Relaxed structures: P63/mmc Ti2AlN(0001) on C2/c GdNbO4(110)

8 cells of Ti2AlN(0001) on 2 of GdNbO4(110), with [1-100] along [001]; the film is strained by +3.4% and −1.7% in the plane and −0.4% along its normal. The learned potential PET-MAD placed the film on the substrate, for up to three pairs of terminations. DFT then relaxed up to 6 Å on each side of the interface, with the rest of the substrate held and the rest of the film rigid, and the same atoms of each slab alone.

The interface (16 Al, 16 Gd, 16 N, 16 Nb, 64 O and 32 Ti atoms), relaxed in r2SCAN+rVV10:
160
Lattice="5.095 0 0 0.3977 12.2277 0 0 0 44.8" pbc="T T F"
O 1.645 6.082 6.85
O 4.391 12.196 6.85
Gd 0.195 4.344 7.316
Gd 2.942 10.458 7.316
O 1.021 2.259 7.427
O 3.767 8.373 7.427
O 3.651 2.837 7.76
O 1.302 8.951 7.76
Nb 4.958 0.909 8.097
Nb 2.61 7.023 8.097
O 3.957 5.699 8.426
O 1.608 11.812 8.426
O 1.31 4.39 9.101
O 4.056 10.504 9.101
Nb 2.514 2.932 9.272
Nb 5.26 9.046 9.272
O 3.851 1.056 9.687
O 1.502 7.17 9.687
O 1.349 1.692 10.143
O 4.095 7.806 10.143
O 3.699 3.663 10.497
Gd 5.001 5.662 10.544
O 1.35 9.777 10.497
Gd 2.653 11.775 10.544
Gd 4.831 2.081 11.745
Gd 2.482 8.195 11.745
O 1.038 4.053 11.78
O 3.785 10.166 11.78
O 3.419 6.012 12.178
O 1.07 12.125 12.178
O 3.22 0.532 12.484
O 0.871 6.646 12.484
Nb 2.268 4.708 12.992
Nb 5.014 10.822 12.992
O 3.462 3.314 13.253
O 1.113 9.428 13.253
O 0.876 2.101 13.749
O 3.622 8.215 13.749
Nb 2.069 0.708 14.011
Nb 4.816 6.822 14.011
O 1.117 4.883 14.519
O 3.864 10.997 14.519
O 3.665 5.518 14.825
O 1.316 11.632 14.825
O 3.263 1.371 15.263
Gd 4.617 3.333 15.276
O 0.914 7.485 15.263
Gd 2.268 9.447 15.276
O 0.677 1.738 16.522
Gd 2.069 5.891 16.509
O 3.423 7.852 16.522
Gd 4.816 12.005 16.509
O 3.021 3.706 16.961
O 0.672 9.82 16.961
O 0.474 4.34 17.267
O 3.22 10.454 17.267
Nb 1.87 2.402 17.775
Nb 4.617 8.516 17.775
O 3.064 1.009 18.036
O 0.715 7.122 18.036
O 3.224 5.909 18.533
O 0.876 12.023 18.533
Nb 4.418 4.516 18.794
Nb 2.069 10.63 18.794
O 0.72 2.577 19.302
O 3.466 8.691 19.302
O 3.267 3.212 19.608
O 0.918 9.326 19.608
O 0.4 5.249 20.13
Gd 1.964 7.08 20.124
O 3.229 11.248 20.09
Gd 4.134 1.075 20.154
Gd 1.655 3.54 21.14
O 2.141 1.315 21.184
Gd 4.497 9.766 21.208
O 2.737 5.488 21.652
O 3.209 8.046 21.839
O 5.348 11.893 21.869
O 4.873 2.437 22.123
Nb 1.098 0.882 22.702
Nb 3.899 6.516 22.83
O 0.652 6.886 22.752
O 0.337 9.465 23.226
O 2.212 2.89 23.289
O 4.341 4.715 23.562
O 2.623 11.988 23.577
Nb 4.012 2.786 24.137
Gd 1.489 4.953 24.101
Gd 4.46 11.119 24.318
O 5.064 1.104 24.396
Nb 1.389 8.297 24.37
O 2.911 6.779 24.469
O 2.814 9.513 24.795
O 0.594 6.531 25.532
O 2.985 1.864 25.648
O 0.516 3.471 25.562
Ti 4.799 1.85 26.714
Ti 2.529 9.614 26.709
Ti 2.234 3.409 26.801
Ti 4.848 5 26.799
Ti 2.355 6.553 26.755
Ti 5.075 8.091 26.762
Ti 2.277 0.421 26.865
Ti 5.123 11.085 27.109
N 3.99 3.437 27.917
N 1.474 5.019 27.925
N 4.085 6.531 27.926
N 1.402 1.924 27.989
N 1.593 8.036 27.992
N 4.2 9.557 28.02
N 3.898 0.419 28.075
N 1.75 11.095 28.059
Ti 3.11 1.969 29.136
Ti 0.585 3.476 29.101
Ti 3.172 4.991 29.102
Ti 0.676 6.504 29.109
Ti 3.307 8.032 29.079
Ti 0.527 0.443 29.155
Ti 0.835 9.544 29.175
Ti 3.397 11.088 29.187
Al 2.236 0.428 31.366
Al 4.833 1.957 31.366
Al 2.336 3.485 31.366
Al 4.933 5.013 31.366
Al 2.435 6.542 31.366
Al 5.032 8.07 31.366
Al 2.534 9.599 31.366
Al 5.132 11.127 31.366
Ti 0.525 0.415 33.565
Ti 3.122 1.944 33.565
Ti 0.624 3.472 33.565
Ti 3.222 5 33.565
Ti 0.724 6.529 33.565
Ti 3.321 8.057 33.565
Ti 0.823 9.586 33.565
Ti 3.421 11.114 33.565
N 3.917 0.412 34.717
N 1.42 1.941 34.717
N 4.017 3.469 34.717
N 1.519 4.998 34.717
N 4.116 6.526 34.717
N 1.618 8.055 34.717
N 4.216 9.583 34.717
N 1.718 11.112 34.717
Ti 2.217 0.407 35.878
Ti 4.814 1.936 35.878
Ti 2.316 3.464 35.878
Ti 4.913 4.993 35.878
Ti 2.416 6.521 35.878
Ti 5.013 8.05 35.878
Ti 2.515 9.578 35.878
Ti 5.112 11.107 35.878
Al 0.503 0.382 38.1
Al 3.101 1.91 38.1
Al 0.603 3.439 38.1
Al 3.2 4.967 38.1
Al 0.702 6.496 38.1
Al 3.3 8.024 38.1
Al 0.802 9.553 38.1
Al 3.399 11.081 38.1

The strained slab of P63/mmc Ti2AlN(0001) alone (16 Al, 16 N and 32 Ti atoms), relaxed in r2SCAN+rVV10:
64
Lattice="5.095 0 0 0.3977 12.2277 0 0 0 25.6" pbc="T T F"
Ti 2.168 0.414 7.173
Ti 4.765 1.942 7.173
Ti 2.267 3.471 7.173
Ti 4.864 4.999 7.173
Ti 2.366 6.528 7.173
Ti 4.964 8.056 7.173
Ti 2.466 9.585 7.173
Ti 5.063 11.113 7.173
N 3.867 0.414 8.292
N 1.369 1.943 8.292
N 3.966 3.471 8.292
N 1.468 5 8.292
N 4.066 6.528 8.292
N 1.568 8.057 8.292
N 4.165 9.585 8.292
N 1.667 11.114 8.292
Ti 0.469 0.414 9.447
Ti 3.066 1.942 9.447
Ti 0.568 3.471 9.447
Ti 3.165 4.999 9.447
Ti 0.667 6.528 9.447
Ti 3.265 8.056 9.447
Ti 0.767 9.585 9.447
Ti 3.364 11.113 9.447
Al 2.195 0.435 11.682
Al 4.792 1.964 11.682
Al 2.294 3.492 11.682
Al 4.891 5.021 11.682
Al 2.394 6.549 11.682
Al 4.991 8.078 11.682
Al 2.493 9.606 11.682
Al 5.09 11.134 11.682
Ti 0.484 0.422 13.881
Ti 3.081 1.951 13.881
Ti 0.583 3.479 13.881
Ti 3.18 5.008 13.881
Ti 0.683 6.536 13.881
Ti 3.28 8.065 13.881
Ti 0.782 9.593 13.881
Ti 3.379 11.121 13.881
N 3.876 0.419 15.033
N 1.378 1.948 15.033
N 3.975 3.476 15.033
N 1.478 5.005 15.033
N 4.075 6.533 15.033
N 1.577 8.062 15.033
N 4.174 9.59 15.033
N 1.677 11.119 15.033
Ti 2.175 0.414 16.194
Ti 4.773 1.943 16.194
Ti 2.275 3.471 16.194
Ti 4.872 5 16.194
Ti 2.374 6.528 16.194
Ti 4.972 8.057 16.194
Ti 2.474 9.585 16.194
Ti 5.071 11.114 16.194
Al 0.462 0.389 18.416
Al 3.059 1.917 18.416
Al 0.561 3.446 18.416
Al 3.159 4.974 18.416
Al 0.661 6.503 18.416
Al 3.258 8.031 18.416
Al 0.76 9.56 18.416
Al 3.358 11.088 18.416

The interface (16 Al, 16 Gd, 16 N, 16 Nb, 64 O and 32 Ti atoms), relaxed in r2SCAN+rVV10:
160
Lattice="5.095 0 0 0.3977 12.2277 0 0 0 44.8" pbc="T T F"
O 1.645 6.082 6.697
O 4.391 12.196 6.697
Gd 0.195 4.344 7.164
Gd 2.942 10.458 7.164
O 1.021 2.259 7.274
O 3.767 8.373 7.274
O 3.651 2.837 7.608
O 1.302 8.951 7.608
Nb 4.958 0.909 7.944
Nb 2.61 7.023 7.944
O 3.957 5.699 8.274
O 1.608 11.812 8.274
O 1.31 4.39 8.949
O 4.056 10.504 8.949
Nb 2.514 2.932 9.119
Nb 5.26 9.046 9.119
O 3.851 1.056 9.534
O 1.502 7.17 9.534
O 1.349 1.692 9.991
O 4.095 7.806 9.991
O 3.699 3.663 10.344
O 1.35 9.777 10.344
Gd 5.001 5.662 10.391
Gd 2.653 11.775 10.391
Gd 4.831 2.081 11.592
O 1.038 4.053 11.627
Gd 2.482 8.195 11.592
O 3.785 10.166 11.627
O 3.419 6.012 12.025
O 1.07 12.125 12.025
O 3.22 0.532 12.331
O 0.871 6.646 12.331
Nb 2.268 4.708 12.839
Nb 5.014 10.822 12.839
O 3.462 3.314 13.1
O 1.113 9.428 13.1
O 0.876 2.101 13.597
O 3.622 8.215 13.597
Nb 2.069 0.708 13.858
Nb 4.816 6.822 13.858
O 1.117 4.883 14.366
O 3.864 10.997 14.366
O 3.665 5.518 14.672
O 1.316 11.632 14.672
O 3.263 1.371 15.111
Gd 4.617 3.333 15.124
O 0.914 7.485 15.111
Gd 2.268 9.447 15.124
O 0.677 1.738 16.37
Gd 2.069 5.891 16.357
O 3.423 7.852 16.37
Gd 4.816 12.005 16.357
O 3.021 3.706 16.808
O 0.672 9.82 16.808
O 0.474 4.34 17.114
O 3.22 10.454 17.114
Nb 1.87 2.402 17.622
Nb 4.617 8.516 17.622
O 3.064 1.009 17.884
O 0.715 7.122 17.884
O 3.224 5.909 18.38
O 0.876 12.023 18.38
Nb 4.418 4.516 18.641
Nb 2.069 10.63 18.641
O 0.72 2.577 19.149
O 3.466 8.691 19.149
O 3.267 3.212 19.455
O 0.918 9.326 19.455
Gd 4.206 1.042 19.899
O 0.512 5.139 19.906
Gd 1.874 7.132 19.914
O 3.236 11.304 19.919
Gd 4.429 9.679 21.117
O 0.656 11.62 21.057
Gd 1.703 3.539 21.161
O 2.929 5.532 21.274
O 5.159 7.464 21.306
O 2.631 1.392 21.589
O 2.709 8.29 21.929
O 0.089 2.024 21.964
Nb 1.459 0.077 22.268
Nb 4.286 6.217 22.388
O 0.257 4.685 22.665
O 3.152 11.027 22.694
O 0.546 9.649 23.172
O 2.889 3.437 23.324
Nb 1.863 8.354 23.605
Nb 4.236 2.166 23.661
O 0.405 0.326 23.794
O 3.149 6.562 23.886
O 0.632 6.976 23.901
Gd 1.62 4.967 24.424
Gd 4.443 10.971 24.537
O 3.212 0.968 24.84
O 2.88 9.329 24.936
O 0.235 2.895 25.001
Al 2.854 0.95 26.713
Al 2.756 9.526 26.792
Al 0.344 2.574 26.857
Al 0.327 8.375 27.03
Al 2.875 3.972 27.125
Al 2.858 6.742 27.106
Al 0.869 11.61 27.069
Al 0.316 5.476 27.177
Ti 3.898 11.477 29.018
Ti 3.646 2.336 29.131
Ti 1.057 0.847 29.157
Ti 3.798 8.395 29.189
Ti 1.309 9.938 29.207
Ti 1.12 3.872 29.26
Ti 3.702 5.381 29.326
Ti 1.204 6.905 29.309
N 4.428 0.782 30.282
N 4.7 9.972 30.313
N 2.225 11.505 30.295
N 1.948 2.326 30.355
N 4.515 3.829 30.398
N 2.006 5.371 30.446
N 4.602 6.921 30.434
N 2.113 8.441 30.391
Ti 2.736 0.778 31.466
Ti 0.224 2.304 31.515
Ti 0.404 8.454 31.54
Ti 3.019 9.983 31.488
Ti 0.512 11.502 31.459
Ti 2.82 3.825 31.555
Ti 0.312 5.372 31.585
Ti 2.905 6.918 31.576
Al 0.982 0.767 33.742
Al 3.58 2.295 33.742
Al 1.082 3.824 33.742
Al 3.679 5.352 33.742
Al 1.181 6.881 33.742
Al 3.779 8.409 33.742
Al 1.281 9.938 33.742
Al 3.878 11.466 33.742
Ti 2.692 0.777 35.963
Ti 0.195 2.306 35.963
Ti 2.792 3.834 35.963
Ti 0.294 5.363 35.963
Ti 2.891 6.891 35.963
Ti 0.394 8.42 35.963
Ti 2.991 9.948 35.963
Ti 0.493 11.476 35.963
N 4.395 0.782 37.103
N 1.897 2.31 37.103
N 4.494 3.839 37.103
N 1.996 5.367 37.103
N 4.593 6.896 37.103
N 2.096 8.424 37.103
N 4.693 9.953 37.103
N 2.195 11.481 37.103
Ti 0.998 0.778 38.242
Ti 3.595 2.306 38.242
Ti 1.097 3.834 38.242
Ti 3.694 5.363 38.242
Ti 1.196 6.891 38.242
Ti 3.794 8.42 38.242
Ti 1.296 9.948 38.242
Ti 3.893 11.477 38.242

The strained slab of P63/mmc Ti2AlN(0001) alone (16 Al, 16 N and 32 Ti atoms), relaxed in r2SCAN+rVV10:
64
Lattice="5.095 0 0 0.3977 12.2277 0 0 0 25.6" pbc="T T F"
Al 2.778 0.79 7.165
Al 0.28 2.318 7.164
Al 2.877 3.847 7.165
Al 0.379 5.375 7.164
Al 2.976 6.904 7.164
Al 0.479 8.432 7.165
Al 3.076 9.961 7.164
Al 0.578 11.49 7.164
Ti 1.051 0.776 9.375
Ti 3.649 2.304 9.375
Ti 1.151 3.833 9.375
Ti 3.748 5.361 9.375
Ti 1.25 6.89 9.375
Ti 3.847 8.418 9.375
Ti 1.35 9.947 9.375
Ti 3.947 11.475 9.375
N 4.446 0.771 10.55
N 1.948 2.3 10.55
N 4.545 3.828 10.55
N 2.048 5.356 10.55
N 4.645 6.885 10.55
N 2.147 8.413 10.55
N 4.745 9.942 10.55
N 2.247 11.47 10.55
Ti 2.745 0.768 11.707
Ti 0.247 2.296 11.707
Ti 2.844 3.825 11.707
Ti 0.346 5.353 11.707
Ti 2.944 6.881 11.707
Ti 0.446 8.41 11.707
Ti 3.043 9.938 11.706
Ti 0.545 11.467 11.707
Al 1.019 0.746 13.919
Al 3.616 2.275 13.919
Al 1.118 3.803 13.919
Al 3.715 5.332 13.919
Al 1.218 6.86 13.919
Al 3.815 8.389 13.919
Al 1.317 9.917 13.919
Al 3.914 11.446 13.919
Ti 2.729 0.757 16.139
Ti 0.231 2.285 16.139
Ti 2.828 3.814 16.139
Ti 0.33 5.342 16.139
Ti 2.928 6.871 16.139
Ti 0.43 8.399 16.139
Ti 3.027 9.928 16.139
Ti 0.529 11.456 16.139
N 4.431 0.761 17.279
N 1.933 2.29 17.279
N 4.53 3.818 17.279
N 2.033 5.347 17.279
N 4.63 6.875 17.279
N 2.132 8.404 17.279
N 4.729 9.932 17.279
N 2.231 11.461 17.279
Ti 1.034 0.757 18.419
Ti 3.631 2.285 18.419
Ti 1.133 3.814 18.419
Ti 3.731 5.342 18.419
Ti 1.233 6.871 18.419
Ti 3.83 8.399 18.419
Ti 1.332 9.928 18.419
Ti 3.929 11.456 18.419
